Relaxed structures: amorphous Ti61Ta33Nb6 oxide

A learned potential made each cell by melting and quenching, and DFT then relaxed it at 0 K.

A cell of the glass, with its volume free (Nb2O68Ta10Ti19), relaxed in r2SCAN+rVV10:
99
Lattice="10.9148 0 0 0 10.9148 0 0 0 10.9148" pbc="T T T"
O 5.789 8.456 0.041
O 10.862 10.643 0.043
Ti 10.594 1.524 0.251
O 5.695 3.038 0.253
O 0.556 7.757 0.28
O 2.463 9.706 0.272
Ti 3.44 0.323 0.501
Ti 5.207 6.787 0.798
Ta 2.455 7.934 0.961
O 0.857 5.313 1.147
O 8.348 3.87 1.225
O 4.997 10.8 1.16
O 3.159 1.958 1.393
Ta 4.303 3.581 1.523
O 9.244 6.365 1.503
O 0.414 2.416 1.704
O 7.388 9.624 1.712
O 9.223 1.071 1.946
O 4.06 8.359 1.879
O 4.674 5.392 2.04
Ti 8.572 8.192 2.097
Ti 5.591 9.413 2.219
O 6.337 7.414 2.367
O 1.959 7.098 2.649
O 9.955 9.211 2.62
Ti 8.924 4.762 2.739
O 2.431 0.153 2.825
O 2.526 3.811 2.792
Ta 1.748 1.949 2.938
O 5.329 2.815 2.947
Ti 1.357 5.284 2.949
O 10.611 4.939 3.498
Ti 9.073 1.322 3.618
O 7.362 5.184 3.578
O 5.047 10.224 3.736
O 8.626 3.162 3.811
O 8.535 7.689 3.886
Nb 5.717 6.392 4.075
O 0.13 1.735 4.212
O 4.133 7.344 4.175
O 7.119 1.262 4.319
Nb 6.639 3.317 4.308
Ti 3.547 0.04 4.441
O 0.526 7.879 4.504
Ti 2.386 7.542 4.633
Ta 9.906 8.856 4.553
O 2.564 1.842 4.713
O 5.234 4.737 4.718
O 2.09 5.676 4.775
O 9.308 10.738 4.825
O 2.731 9.483 5.108
O 6.352 7.264 5.56
O 4.514 0.809 5.9
Ti 0.996 1.918 5.944
Ti 6.43 0.842 6.069
O 6.542 2.929 6.054
O 6.586 9.954 6.173
O 1.071 3.623 6.329
O 8.901 8.725 6.306
O 0.226 9.802 6.264
Ti 1.542 5.449 6.594
O 2.238 7.516 6.565
O 10.773 6.086 6.789
Ti 7.191 8.33 6.793
O 2.042 0.548 6.866
Ti 9.566 10.655 6.855
O 10.44 1.412 7.127
Ta 2.042 9.411 7.072
O 8.055 0.951 7.183
O 9.187 3.926 7.474
O 7.901 6.558 7.482
Ti 3.76 0.926 7.769
O 5.637 1.298 7.946
O 3.635 9.948 7.925
Ta 9.394 5.751 8.036
O 2.418 5.134 8.106
Ti 8.879 2.327 8.167
O 3.001 2.571 8.193
O 6.97 8.824 8.603
O 9.481 10.001 8.626
O 1.175 9.101 8.74
O 7.226 3.013 9.177
O 10.201 7.169 9.22
Ta 2.064 3.69 9.428
O 0.346 4.758 9.6
Ti 5.937 1.69 9.705
O 4.111 0.961 9.84
O 9.478 2.051 9.845
O 8.815 5.217 9.939
Ta 10.598 9.131 9.871
O 7.043 0.373 10.218
O 1.162 2.15 10.162
Ta 7.239 9.407 10.319
Ti 7.364 4.217 10.66
O 3.246 4.084 10.789
O 6.289 5.687 10.792
O 3.485 6.818 10.839
Ta 10.488 6.014 10.873
O 8.869 8.595 10.902

A cell of the glass, with its volume free (Nb2O68Ta10Ti19), relaxed in r2SCAN+rVV10:
99
Lattice="10.6538 0 0 0 10.6538 0 0 0 10.6538" pbc="T T T"
Ti 6.571 0.72 0.244
Ta 7.266 7.716 0.234
O 0.814 3.568 0.281
Ti 3.46 7.214 0.297
O 8.366 1.094 0.652
Ta 6.614 3.878 0.694
O 10.228 5.721 0.68
O 5.224 7.619 0.87
O 5.064 10.436 0.851
O 2.36 0.667 1.04
O 3.053 8.731 1.119
O 7.392 9.344 1.106
O 8.57 3.582 1.202
O 7.302 5.997 1.178
Nb 1.389 4.977 1.384
O 3.216 5.82 1.897
Ti 4.856 9.101 2.027
O 6.551 2.041 2.122
O 2.634 3.387 2.23
O 0.09 1.924 2.259
Ti 8.959 1.922 2.344
O 5.765 4.512 2.323
O 9.06 7.823 2.55
Ta 1.977 1.528 2.601
O 0.47 5.268 2.994
Ti 6.745 6.023 3.016
O 8.78 0.207 3.052
Ti 3.905 4.552 3.125
O 6.37 7.789 3.102
Nb 7.92 9.248 3.232
O 3.796 1.013 3.276
O 6.072 10.179 3.259
O 1.075 7.857 3.465
Ti 10.211 6.773 3.587
Ta 5.576 1.419 3.687
O 1.414 10.589 3.735
O 3.779 8.594 3.784
O 8.315 5.585 3.91
O 8.504 2.758 3.951
O 4.871 3.182 4.19
O 5.1 5.853 4.176
O 1.393 2.312 4.462
Ti 2.018 8.899 4.505
O 2.883 4.641 4.639
O 8.47 8.896 4.926
Ti 8.549 4.129 5.073
Ti 4.46 7.353 5.125
O 6.246 1.165 5.42
O 10.281 6.788 5.386
Ta 0.871 0.773 5.555
O 10.447 4.146 5.556
O 6.702 4.177 5.733
Ti 1.696 3.662 5.788
O 0.576 9.354 5.835
O 9.655 0.628 5.868
Ti 4.783 4.194 5.888
O 2.778 7.805 5.979
O 2.63 0.125 6.106
O 5.736 8.13 6.064
O 3.42 2.973 6.472
O 4.202 5.928 6.503
Ta 9.45 9.452 6.617
O 1.543 5.204 6.846
O 8.708 4.874 6.916
Ti 10.372 5.757 6.896
O 1.217 2.047 6.992
O 7.475 9.84 7.03
Ti 6.639 0.839 7.237
O 8.825 7.654 7.294
O 7.571 2.357 7.524
Ta 6.942 7.827 7.536
O 4.878 0.754 7.748
Ta 3.049 1.206 7.738
Ta 2.693 6.668 7.688
O 5.341 3.795 7.759
Ti 7.224 4.173 7.768
O 6.633 6.062 7.792
O 0.855 7.208 8.065
O 9.78 10.139 8.321
O 3.138 5.114 8.743
O 2.275 10.519 8.845
O 10.217 5.275 8.857
O 3.483 7.652 9.116
O 3.166 2.398 9.237
O 9.704 2.45 9.242
Ti 4.261 3.847 9.242
O 7.26 0.375 9.271
O 6.419 8.298 9.286
Ti 9.269 0.741 9.626
O 7.724 4.343 9.645
Ti 0.051 7.002 9.907
O 8.894 7.532 10.034
Ta 9.699 4.07 10.23
O 5.867 2.426 10.36
O 5.156 4.863 10.514
O 0.737 8.506 10.514
Ti 1.611 10.113 10.487
O 0.059 0.319 10.61
O 1.804 6.229 10.625

A cell of the glass, with its volume free (Nb2O68Ta10Ti19), relaxed in r2SCAN+rVV10:
99
Lattice="10.6999 0 0 0 10.6999 0 0 0 10.6999" pbc="T T T"
Ta 8.785 9.765 0.004
O 2.108 4.115 0.119
O 2.267 7.513 0.148
O 4.275 9.888 0.144
O 7.147 2.543 0.17
Ti 0.233 4.285 0.243
O 6.628 5 0.204
Ti 2.943 5.679 0.343
O 8.753 6.434 0.341
O 0.144 10.38 0.447
O 0.034 2.269 0.471
O 4.417 1.901 0.573
Ti 7.062 6.934 0.755
Ti 5.557 3.42 0.888
O 8.621 0.71 1.186
O 7.885 8.641 1.187
O 4.375 4.827 1.284
O 6.038 0.206 1.732
Ti 2.294 8.196 1.742
O 2.251 10.147 1.692
O 0.247 5.207 1.781
Ta 4.111 0.247 1.889
Nb 0.912 0.933 1.869
O 2.854 6.395 2.254
O 2.756 1.658 2.369
O 6.082 6.597 2.389
O 4.075 8.821 2.436
Ta 7.321 1.392 2.496
O 6.005 2.822 2.546
O 0.618 8.032 2.637
O 8.724 2.766 2.713
O 8.65 6.706 3.006
O 0.689 2.662 3.055
Ti 4.405 5.666 3.079
Ti 10.407 6.318 3.115
O 0.14 10.69 3.22
O 4.521 0.167 3.794
Ti 2.347 2.946 3.938
O 3.827 4.133 3.905
Ti 7.142 6.721 3.982
O 7.519 0.537 4.109
Ti 9.766 3.043 4.133
Ti 4.687 8.724 4.184
O 10.121 4.834 4.307
Ti 0.049 9.031 4.313
O 6.109 5.151 4.439
O 4.206 7.009 4.36
O 6.557 8.41 4.492
O 9.063 9.136 4.722
O 0.166 7.088 4.85
O 2.579 1.477 4.973
O 8.368 2.987 5.44
O 10.648 1.954 5.526
O 1.777 3.696 5.516
O 3.57 9.299 5.516
Ti 4.25 0.573 5.64
O 8.164 6.231 5.623
O 5 2.314 5.742
Ta 7.637 10.051 5.731
O 0.922 9.555 5.801
Ta 5.323 4.131 5.854
Ti 10.015 5.835 6.1
O 5.824 10.47 6.124
Ti 1.761 2.212 6.6
O 3.895 5.066 6.601
O 8.58 0.58 6.716
Ta 9.347 2.376 6.933
O 10.036 4.27 7.024
O 2.937 0.437 7.081
O 5.732 6.874 7.104
O 2.264 7.307 7.079
Ta 2.271 9.264 7.082
Ti 7.557 6.97 7.219
O 7.651 8.74 7.169
O 6.457 4.234 7.321
O 9.66 6.93 7.496
Ta 3.932 6.647 7.71
O 2.925 2.861 7.922
O 0.403 1.796 7.955
O 4.083 8.664 8.189
O 8.155 2.622 8.517
O 1.207 9.703 8.576
O 4.963 0.634 8.729
O 7.828 5.864 8.744
Ta 7.102 4.101 9.226
Ta 3.867 1.981 9.319
Ti 0.656 0.486 9.443
O 9.403 0.638 9.424
O 3.814 5.913 9.386
O 5.228 3.437 9.468
Ti 9.619 6.625 9.455
Nb 5.369 9.464 9.492
O 9.675 8.437 9.716
O 7.172 10.046 9.697
O 0.432 5.71 9.757
O 2.251 1.178 10.03
O 9.166 3.985 10.211
O 5.993 7.74 10.174
Ti 8.911 2.122 10.435

A cell of the glass, with its volume free (NbO68Ta11Ti19), relaxed in r2SCAN+rVV10:
99
Lattice="10.6719 0 0 0 10.6719 0 0 0 10.6719" pbc="T T T"
O 10.025 2.293 0.128
Ta 5.799 6.652 0.222
O 7.763 0.554 0.282
Ti 0.968 7.274 0.52
Ta 5.692 0.303 0.746
O 4.436 4.605 0.723
Ti 8.223 9.106 0.735
O 7.693 7.317 0.82
O 3.887 10.434 0.951
Ti 2.095 10.246 1.067
Ti 8.698 1.833 1.168
O 7.576 3.274 1.261
Ti 5.758 3.484 1.431
O 2.267 6.181 1.373
O 10.208 6.71 1.365
O 6.557 9.541 1.563
Nb 8.667 5.478 1.681
O 4.832 7.352 1.734
O 9.709 9.497 1.734
O 1.964 8.49 1.753
O 6.599 5.487 1.952
O 5.829 1.465 2.225
O 1.491 0.378 2.601
O 9.372 4.087 2.717
O 9.351 1.199 2.856
O 5.082 3.533 3.151
Ta 2.333 7.271 3.211
Ti 5.618 6.743 3.307
Ti 10.343 10.16 3.343
O 8.721 6.604 3.448
O 3.879 6.086 3.745
O 1.239 5.821 3.78
O 0.575 8.329 3.83
O 0.555 2.712 4.01
O 3.903 0.7 4.088
Ti 5.69 1.843 4.18
Ta 9.181 2.781 4.239
O 3.25 8.606 4.197
Ta 2.124 1.537 4.347
O 7.317 2.701 4.276
O 5.883 8.222 4.267
O 2.695 3.572 4.384
O 9.096 9.409 4.483
Ti 4.388 4.388 4.706
Ta 9.682 7.492 4.7
Ti 4.722 9.644 4.737
O 6.418 0.151 4.761
O 6.138 5.57 4.776
O 0.764 0.237 4.909
Ti 0.901 4.444 4.933
O 9.749 4.123 5.386
O 4.843 2.742 5.517
O 9.225 1.347 5.616
O 0.08 6.339 5.87
O 8.294 7.409 6.037
Ti 7.852 0.059 6.087
O 2.194 1.78 6.197
Ti 6.826 6.294 6.348
O 4.112 5.028 6.442
O 4.613 9.698 6.488
Ti 0.128 0.641 6.733
O 1.558 4.401 6.668
O 9.468 10.052 7.044
O 7.285 4.78 7.098
O 7.019 1.197 7.163
Ti 3.198 3.2 7.29
O 2.365 7.092 7.305
O 7.155 9.322 7.331
O 5.458 7.186 7.366
O 1.364 10.141 7.532
Ti 0.663 5.886 7.581
Ti 3.863 6.197 7.872
O 10.619 7.79 7.928
O 10.661 1.886 8.047
O 4.983 2.992 7.973
Ti 8.812 8.437 8.059
Ta 5.409 9.122 8.222
O 10.063 4.848 8.259
O 8.082 6.814 8.466
Ta 1.694 8.62 8.479
O 2.576 2.262 8.617
O 3.089 4.692 8.64
Ta 6.275 2.009 8.734
O 3.57 8.913 8.754
Ta 8.203 4.911 8.871
O 7.824 2.998 9.033
O 5.655 0.123 9.271
O 1.374 6.487 9.582
Ta 0.928 2.304 9.68
O 8.866 9.127 9.696
O 4.144 6.544 9.773
O 6.038 8.242 9.805
O 6.538 5.202 9.897
O 1.155 9.016 10.264
O 1.564 0.812 10.524
O 5.549 2.213 10.599
O 1.622 3.827 10.582
O 9.055 4.998 10.624
Ti 2.902 5.139 10.551

A cell of the glass, with its volume free (Nb2O68Ta10Ti19), relaxed in r2SCAN+rVV10:
99
Lattice="10.7438 0 0 0 10.7438 0 0 0 10.7438" pbc="T T T"
Ti 2.389 7.386 0.221
O 4.457 10.119 0.222
O 9.167 4.992 0.323
O 6.992 8.843 0.252
O 10.012 9.001 0.319
Ta 5.251 5.322 0.69
O 0.765 0.859 0.881
O 0.891 6.359 0.999
O 3.752 6.499 1.028
O 1.917 3.515 1.207
O 2.069 8.888 1.167
Ti 0.61 9.91 1.41
O 6.133 1.471 1.493
Ta 0.132 2.576 1.456
O 6.799 5.851 1.532
O 9.043 7.059 1.59
Ti 4.737 0.301 1.803
O 9.166 1.706 1.865
O 3.322 1.362 1.979
Ti 7.347 8.019 2.018
O 4.503 4.077 2.068
O 10.194 4.148 2.477
O 5.574 7.955 2.471
Ta 7.49 2.051 2.623
Ti 8.538 5.44 2.598
Ta 3.131 3.045 2.812
O 7.877 9.517 2.887
O 7.533 3.858 2.966
O 1.098 2.287 3.21
O 0.578 10.351 3.157
O 4.879 10.278 3.363
O 7.739 6.785 3.651
O 2.133 4.575 3.825
O 2.907 8.692 3.785
Ti 4.752 8.487 3.976
O 7.229 1.119 4.167
Ti 0.184 4.158 4.268
O 3.863 2.352 4.414
O 9.605 5.47 4.369
Ti 0.523 0.864 4.533
O 4.263 6.577 4.665
Ta 8.043 10.091 4.756
O 9.593 0.416 4.884
O 10.277 2.759 5.145
O 9.137 8.587 5.121
O 6.322 8.975 5.112
Ta 2.856 5.625 5.296
Ti 8.712 6.855 5.362
O 1.542 7.018 5.365
Ti 2.301 8.762 5.449
O 1.235 10.267 5.738
O 1.759 1.972 5.788
O 0.851 4.702 6.136
O 4.038 8.958 6.091
O 4.977 0.766 6.196
O 3.668 4.064 6.158
Nb 3.627 2.05 6.373
O 7.367 6.602 6.545
O 7.498 10.516 6.641
O 10.007 6.818 6.786
Ta 5.681 9.841 6.794
Ti 0.492 2.985 6.906
O 7.122 2.301 7.365
O 2.759 6.007 7.357
O 1.572 8.451 7.352
O 10.509 1.055 7.514
Ta 0.852 6.622 7.636
O 2.756 0.636 7.67
O 9.645 3.217 7.769
Ta 0.873 10.241 7.802
O 5.567 5.173 7.935
O 4.605 2.813 8.008
Ti 8.538 1.486 8.087
O 1.909 3.303 8.137
Ti 3.86 4.593 8.054
O 6.302 8.396 8.138
Ti 7.043 6.526 8.317
O 10.049 9.369 8.342
Ti 6.49 3.499 8.649
O 4.941 10.264 8.608
O 7.847 4.886 8.665
O 10.633 5.401 8.993
O 8.125 0.101 9.264
O 8.553 7.355 9.346
Ti 3.308 0.237 9.436
Ti 9.347 4.03 9.479
O 0.963 7.401 9.501
O 8.086 2.604 9.613
O 1.643 10.258 9.557
O 3.582 8.074 9.66
Ti 8.787 9.222 9.688
O 3.274 4.751 9.841
Ta 5.357 8.665 9.867
Ti 2.117 3.33 10.038
O 5.781 6.706 9.967
O 3.167 1.883 10.123
O 0.138 3.031 10.305
O 5.798 3.869 10.342
Nb 10.167 6.654 10.698

A cell of the glass, with its volume free (Nb2O68Ta10Ti19), relaxed in r2SCAN+rVV10:
99
Lattice="10.5774 0 0 0 10.5774 0 0 0 10.5774" pbc="T T T"
O 2.858 8.121 0.042
O 6.594 9.674 0.422
Ti 7.999 3.573 0.505
O 4.185 2.912 0.619
O 6.783 2.097 0.713
O 9.829 3.198 0.824
O 8.745 7.967 0.768
Ti 5.172 1.414 0.852
Ti 0.176 4.869 0.963
O 0.387 6.796 1.045
O 4.069 10.246 1.138
O 3.89 5.498 1.155
Ti 6.898 8.211 1.394
O 9.455 10.23 1.493
Ti 9.998 1.39 1.575
O 7.152 4.7 1.599
O 4.97 7.917 1.791
O 1.329 4.264 2.315
O 0.953 1.502 2.406
Ti 9.703 7.233 2.354
O 9.549 5.451 2.646
O 8.666 2.021 2.733
O 5.11 1.052 2.812
Ta 3.001 5.22 2.791
Ta 4.664 9.626 2.799
O 7.736 7.125 2.892
O 2.106 6.895 2.997
O 3.456 3.29 3.138
O 6.563 9.285 3.149
Ti 7.639 5.13 3.311
O 6.029 4.024 3.581
Ti 1.686 2.581 3.729
O 10.483 8.126 3.748
O 3.185 9.19 3.808
Ti 5.075 2.678 4.026
O 3.98 5.639 4.319
Ti 1.694 8.013 4.367
O 2.725 1.3 4.567
Ta 8.49 1.992 4.632
O 8.428 4.02 4.568
Ti 7.062 7.976 4.569
O 9.164 0.26 4.791
O 0.054 2.537 4.782
O 6.596 1.869 5.016
O 1.835 4.084 4.967
O 7.331 6.117 5.074
O 5.395 8.057 5.199
O 1.125 9.802 5.426
O 1.913 6.709 5.635
O 4.359 3.396 5.731
O 8.174 8.727 5.664
Ti 3.286 5.051 5.95
Ta 9.888 9.577 6.07
Ta 2.693 0.304 6.191
Ti 8.057 4.925 6.301
Ti 0.547 3.458 6.404
O 3.295 8.982 6.46
O 4.425 0.919 6.614
O 8.834 2.488 6.554
O 9.991 4.97 6.591
O 10.369 7.829 6.602
O 6.698 3.915 6.831
O 1.613 1.731 6.928
O 4.413 6.193 6.901
Ta 4.735 8.04 7.022
Ta 5.45 2.516 7.147
Ti 0.765 6.402 7.216
O 1.87 4.686 7.277
O 6.224 9.283 7.28
O 9.877 0.116 7.578
O 6.801 1.235 7.83
O 7.718 6.075 7.855
O 2.418 10.437 8.247
O 10.532 2.776 8.291
O 2.005 7.182 8.316
Ta 8.803 1.832 8.372
O 4.571 3.302 8.554
Ta 1.238 1.322 8.932
O 10.224 6.644 8.895
Ta 6.439 10.074 8.96
O 4.804 8.491 9.083
O 8.079 8.636 9.065
O 7.97 3.25 9.25
O 2.262 2.749 9.417
O 4.245 5.753 9.365
Nb 8.361 6.723 9.413
O 8.066 0.402 9.561
O 4.88 0.521 9.602
O 0.33 8.997 9.849
Ti 1.189 7.402 9.923
O 10.183 1.067 10.039
Nb 3.401 4.163 10.01
Ti 3.242 9.918 9.976
O 1.623 5.065 10.324
Ti 9.294 9.69 10.341
Ti 4.569 7.066 10.55
O 2.019 0.458 10.553
O 8.947 5.293 10.569
O 6.482 6.941 10.559
